Relaxed point defects in Si3N4 (P63/m)

Each is one defect in a periodic cell, named by the atoms that it adds and removes. Nearby atoms may have rearranged, and its site needn't be the most stable one. Unless it was free, the lattice is the bulk crystal's, which may come from another functional.

Te in place of one Si atom (N48Si35Te, charge -1, atomic moments summing to 0.6 μB), loosely relaxed in HSE06:
84
Lattice="3.8028 -6.5866 5.8114 -7.6056 0 5.8114 -3.8028 -6.5866 -5.8114" pbc="T T T"
N -2.793 -8.746 -2.181
N -6.285 -6.404 -2.156
N -2.393 -4.591 -2.209
N -1.121 -11.08 -0.767
N -4.77 -4.443 -0.753
Si -3.593 -9.241 -0.717
N -5.186 -8.54 -0.732
N -8.97 -6.785 -0.724
N -1.454 -6.771 -0.731
Si -6.182 -5.432 -0.725
Si -1.593 -5.062 -0.734
N -1.378 -1.938 -0.73
N -7.587 -8.784 0.719
N -2.82 -8.724 0.724
N 0.014 -8.675 0.739
Si -6.003 -8.098 0.732
Si -1.332 -7.774 0.728
Si -8.941 -7.738 0.736
N -6.178 -6.373 0.732
N -2.406 -4.574 0.719
Si -4 -3.915 0.701
N -3.823 -2.193 0.718
Si -2.243 -1.538 0.717
Te -0.077 -12.291 0.779
Si -2.549 -12.008 2.227
Si -5.451 -11.641 2.189
N -1.088 -11.118 2.202
N -3.875 -10.946 2.187
Si -3.599 -9.231 2.168
N -5.192 -8.544 2.191
N -8.939 -6.793 2.197
N -1.466 -6.77 2.181
Si -6.176 -5.433 2.189
Si 1.39 -5.424 2.165
Si -9.075 -5.051 2.211
Si -1.593 -5.064 2.174
N -7.518 -4.361 2.211
N -4.786 -4.415 2.162
N -0.001 -4.377 2.176
Si 0.215 -2.667 2.18
Si -7.386 -2.638 2.182
N -1.378 -1.947 2.168
Si -0.207 -10.52 3.555
N -7.61 -8.789 3.643
N -2.777 -8.756 3.619
N -0.017 -8.807 3.639
Si 1.565 -8.121 3.599
Si -1.374 -7.735 3.606
N -6.178 -6.376 3.64
N 1.302 -6.41 3.595
N -2.438 -4.597 3.626
Si -4.015 -3.901 3.622
N -3.808 -2.194 3.606
N -6.582 -2.141 3.642
Si -2.224 -1.523 3.633
Si -5.172 -1.142 3.632
N -6.239 -11.207 3.667
Si -7.845 -10.501 3.713
Si -6.023 -8.112 3.659
Si -8.976 -7.741 3.66
Si 1.266 -5.42 5.02
Si -5.292 -11.627 5.063
N -3.727 -10.95 5.063
Si -3.583 -9.228 5.077
N -5.159 -8.548 5.087
N -1.416 -6.784 5.077
Si -6.213 -5.417 5.091
Si -1.638 -5.063 5.082
N -7.604 -4.374 5.082
N -4.829 -4.369 5.072
N -0.071 -4.365 5.081
Si -7.394 -2.66 5.085
N -6.022 -11.191 6.549
N -2.777 -8.745 6.536
Si -6.074 -8.111 6.537
Si -1.389 -7.726 6.53
N 1.333 -6.37 6.536
N -6.102 -6.333 6.529
N -2.47 -4.634 6.539
N -6.568 -2.159 6.539
Si -4.038 -3.907 6.553
N -5.156 -8.538 7.991
N -1.41 -6.778 7.989
N -4.821 -4.388 8.018

Te in place of one Si atom (N48Si35Te, charge -2), loosely relaxed in HSE06:
84
Lattice="3.8028 -6.5866 5.8114 -7.6056 0 5.8114 -3.8028 -6.5866 -5.8114" pbc="T T T"
N -2.786 -8.755 -2.178
N -6.226 -6.407 -2.177
N -2.443 -4.584 -2.219
N -8.836 -6.804 -0.753
Si -1.62 -5.051 -0.751
N -1.087 -11.114 -0.733
Si -3.597 -9.227 -0.711
N -5.19 -8.545 -0.733
N -1.462 -6.763 -0.737
Si -6.15 -5.422 -0.748
N -4.748 -4.438 -0.687
N -1.39 -1.965 -0.722
Te -0.029 -12.409 0.493
N -7.574 -8.789 0.734
N -2.829 -8.702 0.72
N 0.012 -8.66 0.73
Si -5.984 -8.099 0.746
Si -1.338 -7.77 0.728
Si -8.919 -7.734 0.718
N -6.176 -6.372 0.728
N -2.398 -4.572 0.731
Si -3.994 -3.917 0.739
N -3.824 -2.196 0.75
Si -2.251 -1.525 0.722
Si -2.491 -11.945 2.231
Si -5.465 -11.658 2.176
N -3.916 -10.98 2.151
Si -3.536 -9.292 2.185
N -5.168 -8.562 2.194
N -8.982 -6.789 2.183
N -1.452 -6.763 2.182
Si -6.199 -5.433 2.184
Si 1.395 -5.422 2.171
Si -1.582 -5.062 2.176
Si -9.138 -5.036 2.19
N -7.552 -4.365 2.207
N -4.799 -4.421 2.188
N 0.009 -4.372 2.177
Si 0.224 -2.664 2.176
Si -7.395 -2.641 2.189
N -1.367 -1.949 2.162
N -1.37 -10.768 2.404
Si -0.278 -10.466 3.58
N -7.611 -8.789 3.643
N -2.829 -8.661 3.649
Si 1.561 -8.11 3.617
Si -1.386 -7.719 3.618
N -6.193 -6.38 3.638
N 1.322 -6.392 3.605
N -2.435 -4.604 3.629
Si -4.013 -3.911 3.634
N -3.792 -2.212 3.599
N -6.578 -2.145 3.647
Si -2.215 -1.516 3.627
Si -5.151 -1.157 3.624
N -6.235 -11.218 3.657
Si -7.828 -10.507 3.717
N -0.016 -8.757 3.696
Si -6.008 -8.122 3.651
Si -8.978 -7.735 3.654
Si -5.254 -11.652 5.036
N -3.7 -10.942 5.024
Si 1.254 -5.425 5.046
Si -3.588 -9.218 5.08
N -5.172 -8.553 5.099
N -1.412 -6.771 5.091
Si -6.227 -5.419 5.09
Si -1.634 -5.057 5.087
N -7.617 -4.374 5.076
N -4.841 -4.367 5.079
N -0.067 -4.351 5.071
Si -7.397 -2.659 5.086
N -6.005 -11.22 6.489
N -2.786 -8.743 6.545
Si -6.079 -8.109 6.542
Si -1.389 -7.73 6.534
N 1.301 -6.372 6.529
N -6.098 -6.326 6.533
N -2.492 -4.648 6.531
N -6.55 -2.168 6.534
Si -4.044 -3.904 6.558
N -5.163 -8.53 8.002
N -1.432 -6.794 7.99
N -4.821 -4.383 8.029

Te in place of one Si atom (N48Si35Te, charge -3, atomic moments summing to 0.7 μB), loosely relaxed in HSE06:
84
Lattice="3.8028 -6.5866 5.8114 -7.6056 0 5.8114 -3.8028 -6.5866 -5.8114" pbc="T T T"
N -2.828 -8.641 -2.218
N -6.253 -6.413 -2.158
N -2.418 -4.585 -2.194
N -1.447 -10.692 -0.947
Si -3.479 -9.32 -0.734
N -5.141 -8.568 -0.733
N -8.896 -6.784 -0.743
N -1.445 -6.762 -0.718
Si -6.175 -5.423 -0.738
Si -1.607 -5.056 -0.73
N -4.766 -4.431 -0.698
N -1.383 -1.959 -0.708
Te 0.008 -12.533 0.731
N -7.569 -8.764 0.702
N -2.825 -8.697 0.739
Si -5.965 -8.102 0.717
Si -1.332 -7.775 0.74
Si -8.933 -7.713 0.738
N -6.16 -6.368 0.73
N -2.402 -4.579 0.741
Si -3.997 -3.915 0.73
N -3.832 -2.195 0.741
Si -2.261 -1.511 0.73
N 0.029 -8.644 0.752
Si -2.509 -11.964 2.234
Si -5.489 -11.641 2.204
N -3.919 -10.966 2.193
Si -3.575 -9.266 2.175
N -5.175 -8.542 2.193
N -8.855 -6.776 2.207
N -1.451 -6.763 2.197
Si -6.193 -5.432 2.19
Si 1.42 -5.393 2.199
Si -1.578 -5.057 2.194
Si -9.11 -5.048 2.213
N -7.533 -4.356 2.231
N -4.799 -4.41 2.179
N 0.01 -4.364 2.205
Si -7.389 -2.639 2.198
Si 0.219 -2.645 2.176
N -1.398 -1.984 2.161
N -1.272 -10.885 2.354
Si -0.255 -10.487 3.578
N -7.592 -8.743 3.621
N -2.81 -8.71 3.638
Si 1.571 -8.102 3.626
Si -1.385 -7.732 3.623
N 1.369 -6.39 3.624
N -2.454 -4.616 3.633
Si -4.016 -3.897 3.624
N -3.79 -2.198 3.603
Si -2.191 -1.527 3.648
Si -5.152 -1.145 3.636
N -6.292 -11.203 3.678
Si -7.907 -10.439 3.71
N -0.009 -8.77 3.689
Si -6.008 -8.099 3.652
Si -8.967 -7.715 3.654
N -6.156 -6.361 3.652
N -6.574 -2.143 3.655
N -3.736 -10.947 5.049
Si 1.306 -5.364 5.047
Si -5.319 -11.628 5.064
Si -3.59 -9.227 5.083
N -5.162 -8.534 5.1
N -1.452 -6.792 5.092
Si -6.21 -5.408 5.105
Si -1.664 -5.073 5.101
N -7.61 -4.375 5.093
N -4.835 -4.353 5.066
N -0.121 -4.4 5.104
Si -7.389 -2.662 5.097
N -6.016 -11.231 6.548
N -2.785 -8.749 6.549
Si -1.394 -7.726 6.542
N 1.274 -6.367 6.547
N -2.503 -4.648 6.546
Si -4.041 -3.878 6.538
N -6.522 -2.216 6.536
Si -6.066 -8.089 6.552
N -6.085 -6.31 6.551
N -5.153 -8.529 8.009
N -1.445 -6.784 7.999
N -4.812 -4.351 7.981

Te in place of one Si atom (N48Si35Te, charge -4), loosely relaxed in HSE06:
84
Lattice="3.8028 -6.5866 5.8114 -7.6056 0 5.8114 -3.8028 -6.5866 -5.8114" pbc="T T T"
N -2.821 -8.596 -2.254
N -6.18 -6.426 -2.17
N -2.467 -4.578 -2.22
N -1.586 -10.571 -1.009
Si -3.322 -9.409 -0.758
N -8.846 -6.777 -0.775
N -5.103 -8.613 -0.736
N -1.439 -6.753 -0.724
Si -6.162 -5.429 -0.749
Si -1.631 -5.051 -0.748
N -4.758 -4.431 -0.689
N -1.388 -1.986 -0.707
Te -0.007 -12.546 0.709
N -7.569 -8.738 0.701
N -2.802 -8.694 0.737
Si -5.916 -8.137 0.718
Si -1.33 -7.769 0.742
Si -8.969 -7.684 0.721
N -6.133 -6.379 0.722
N -2.401 -4.583 0.741
Si -3.998 -3.924 0.738
N -3.838 -2.209 0.745
Si -2.263 -1.528 0.735
N 0.028 -8.648 0.761
Si -2.509 -11.981 2.23
N -3.963 -11.03 2.187
Si -3.417 -9.383 2.202
N -5.123 -8.59 2.192
N -8.839 -6.754 2.2
N -1.433 -6.751 2.2
Si -6.195 -5.446 2.18
Si 1.428 -5.388 2.208
Si -9.125 -5.035 2.193
Si -1.571 -5.049 2.198
N -7.536 -4.359 2.23
N -4.803 -4.415 2.183
N 0.017 -4.363 2.217
Si -7.386 -2.642 2.204
Si 0.234 -2.642 2.164
N -1.393 -2.01 2.153
N -1.56 -10.641 2.493
Si -0.315 -10.438 3.575
N -7.579 -8.725 3.618
Si -5.968 -8.117 3.623
Si 1.578 -8.1 3.634
Si -8.953 -7.692 3.636
Si -1.399 -7.702 3.64
N -6.142 -6.371 3.647
N 1.421 -6.383 3.637
N -2.454 -4.623 3.637
Si -4.014 -3.9 3.626
N -3.775 -2.203 3.595
Si -5.14 -1.153 3.631
N -6.332 -11.208 3.689
Si -7.932 -10.404 3.712
N -0.014 -8.735 3.699
N -2.843 -8.625 3.681
N -6.569 -2.151 3.66
Si -2.154 -1.553 3.665
N -3.724 -10.943 5.029
Si -5.31 -11.63 5.051
Si -3.595 -9.216 5.093
N -5.172 -8.543 5.109
N -1.458 -6.781 5.11
Si -6.215 -5.417 5.098
Si 1.339 -5.382 5.083
Si -1.667 -5.064 5.117
N -7.625 -4.389 5.074
N -4.845 -4.352 5.061
N -0.116 -4.44 5.126
Si -7.384 -2.676 5.099
N -6.005 -11.229 6.524
Si -1.392 -7.728 6.546
N -2.539 -4.652 6.544
Si -4.061 -3.844 6.534
N -6.483 -2.292 6.523
N -2.788 -8.752 6.559
Si -6.067 -8.093 6.553
N 1.212 -6.406 6.557
N -6.085 -6.308 6.556
N -5.154 -8.532 8.013
N -1.479 -6.797 8.002
Si -1.732 -5.065 8.015
N -4.813 -4.341 7.983
